Relaxed structures: F-43m ErNiSb(110) on Pm-3m SrTiO3(110)

3 cells of ErNiSb(110) on 4 of SrTiO3(110), with [1-1-2] along [001]; the film is strained by +1.9% and +1.9% in the plane and −1.2% along its normal. The learned potential PET-MAD placed the film on the substrate, for up to three pairs of terminations. DFT then relaxed up to 6 Å on each side of the interface, with the rest of the substrate held and the rest of the film rigid, and the same atoms of each slab alone.

The strained slab of F-43m ErNiSb(110) alone (30 Er, 30 Ni and 30 Sb atoms), relaxed in r2SCAN+rVV10:
90
Lattice="7.804 0 0 0 11.0365 0 0 0 33.6" pbc="T T F"
Sb 4.412 3.662 6.929
Sb 7.013 7.341 6.929
Sb 1.811 11.02 6.929
Er 6.978 1.848 7.04
Er 1.775 5.526 7.04
Er 4.377 9.205 7.04
Ni 4.366 0.934 7.206
Ni 6.968 4.613 7.205
Ni 1.765 8.292 7.206
Ni 0.434 0.962 9.18
Er 3.066 1.856 9.168
Sb 0.496 3.672 9.169
Ni 3.035 4.641 9.18
Er 5.667 5.535 9.168
Sb 3.098 7.351 9.169
Ni 5.637 8.319 9.18
Er 0.465 9.214 9.168
Sb 5.699 11.03 9.169
Sb 1.778 0.008 11.358
Ni 4.398 0.918 11.366
Er 6.966 1.859 11.357
Sb 4.379 3.687 11.358
Ni 6.999 4.597 11.365
Er 1.764 5.538 11.357
Sb 6.98 7.366 11.358
Ni 1.797 8.276 11.366
Er 4.365 9.217 11.357
Sb 5.689 0.005 13.535
Ni 0.488 0.922 13.536
Er 3.072 1.853 13.536
Sb 0.486 3.683 13.535
Ni 3.09 4.601 13.536
Er 5.674 5.532 13.536
Sb 3.087 7.362 13.535
Ni 5.691 8.28 13.536
Er 0.471 9.211 13.536
Sb 1.787 0.005 15.718
Ni 4.39 0.922 15.719
Er 6.974 1.853 15.719
Sb 4.388 3.683 15.718
Ni 6.992 4.601 15.719
Er 1.772 5.532 15.719
Sb 6.989 7.362 15.718
Ni 1.789 8.28 15.719
Er 4.373 9.211 15.719
Sb 5.689 0.005 17.901
Ni 0.488 0.922 17.902
Er 3.072 1.853 17.902
Sb 0.486 3.683 17.901
Ni 3.09 4.601 17.902
Er 5.674 5.532 17.902
Sb 3.087 7.362 17.901
Ni 5.691 8.28 17.902
Er 0.471 9.211 17.902
Sb 1.787 0.005 20.084
Ni 4.39 0.922 20.086
Er 6.974 1.853 20.086
Sb 4.388 3.683 20.084
Ni 6.992 4.601 20.086
Er 1.772 5.532 20.086
Sb 6.989 7.362 20.084
Ni 1.789 8.28 20.086
Er 4.373 9.211 20.086
Sb 5.689 0.005 22.268
Ni 0.488 0.922 22.269
Er 3.072 1.853 22.269
Sb 0.486 3.683 22.268
Ni 3.09 4.601 22.269
Er 5.674 5.532 22.269
Sb 3.087 7.362 22.268
Ni 5.691 8.28 22.269
Er 0.471 9.211 22.269
Sb 1.792 -0.001 24.505
Ni 4.368 0.936 24.491
Er 6.972 1.854 24.485
Sb 4.393 3.678 24.505
Ni 6.97 4.615 24.491
Er 1.769 5.533 24.485
Sb 6.995 7.356 24.505
Ni 1.767 8.294 24.491
Er 4.37 9.212 24.485
Ni 0.431 0.956 26.526
Ni 3.032 4.635 26.526
Ni 5.633 8.314 26.526
Er 3.108 1.825 26.715
Er 5.709 5.504 26.715
Er 0.507 9.183 26.715
Sb 0.533 3.646 26.771
Sb 3.134 7.325 26.771
Sb 5.736 11.003 26.771
